Relaxed surfaces of Sc2SbTe (R-3m)

Miller indices refer to the conventional cell with roughly a = 4.2 Å, c = 20.6 Å. A slab's termination, or an adsorbate's site, needn't be the most stable one. Unless it was free, the lattice is the bulk crystal's, which may come from another functional.

A (10-14) slab (5 Sb, 10 Sc and 5 Te atoms), relaxed in r2SCAN:
20
Lattice="4.1591 0 0 0 8.3417 0 0 0 26.7842" pbc="T T F"
Sb 2.08 6.26 7.272
Te 2.08 2.11 7.361
Sc 0 4.287 7.697
Sc 0 8.258 7.697
Sc 2.08 6.329 10.278
Sc 2.08 2.01 10.409
Te 0 4.177 10.513
Sb 0 8.338 10.485
Sc 0 0.059 13.331
Sb 2.08 2.074 13.392
Te 2.08 6.244 13.392
Sc 0 4.088 13.454
Sb 0 4.151 16.299
Te 0 8.312 16.271
Sc 2.08 2.137 16.375
Sc 2.08 6.16 16.507
Sc 0 4.231 19.087
Sc 0 8.202 19.087
Te 2.08 2.037 19.423
Sb 2.08 6.229 19.512

A (10-17) slab (14 Sb, 28 Sc and 14 Te atoms), relaxed in r2SCAN:
56
Lattice="8.3181 0 0 -2.0795 10.8237 0 0 0 30.788" pbc="T T F"
Te -0.014 6.112 7.32
Sb 4.151 2.415 8.312
Sc 1.784 4.132 8.342
Sc 6.521 4.126 8.339
Sb -0.002 2.014 8.401
Sc 2.206 0.515 9.388
Sc 6.102 0.509 9.36
Te 2.084 9.167 9.579
Te 6.228 9.236 9.626
Sc -0.036 7.08 10.118
Sc 4.188 7.311 10.496
Sb 6.194 5.235 10.904
Sb 2.116 5.272 10.892
Sc 0.014 3.228 11.234
Sc 4.136 3.215 11.204
Te 2.074 1.247 12.121
Te 6.241 1.239 12.074
Sc 2.07 9.983 12.552
Sc 6.249 9.958 12.572
Sb 0.006 7.995 13.003
Sb 4.153 8.038 13.174
Sc 2.062 6.064 13.671
Sc 6.256 6.077 13.662
Te 0.002 3.996 14.223
Te 4.157 4.006 14.221
Sc 6.23 1.948 14.907
Sc 2.086 1.972 14.998
Sb 0.005 0.007 15.395
Sb 2.074 10.816 15.393
Sc -0.006 8.852 15.789
Sc 4.167 8.875 15.881
Te 2.078 6.828 16.565
Te 6.241 6.818 16.566
Sc 4.141 4.747 17.126
Sc 0.017 4.76 17.117
Sb 6.245 2.786 17.614
Sb 2.073 2.829 17.785
Sc 0.01 0.841 18.236
Sc 4.149 0.866 18.216
Te 0.006 9.576 18.667
Te 4.157 9.585 18.714
Sc 2.066 7.596 19.554
Sc 6.262 7.609 19.584
Sb -0.036 5.552 19.896
Sb 4.203 5.588 19.884
Sc 6.21 3.512 20.292
Sc 2.115 3.744 20.67
Te 4.17 1.587 21.162
Te -0.004 1.656 21.209
Sc -0.126 10.309 21.4
Sc 4.296 10.315 21.428
Sc 0.296 6.691 22.446
Sc 3.877 6.698 22.449
Sb 2.082 8.81 22.387
Sb 6.247 8.408 22.476
Te 2.094 4.712 23.468
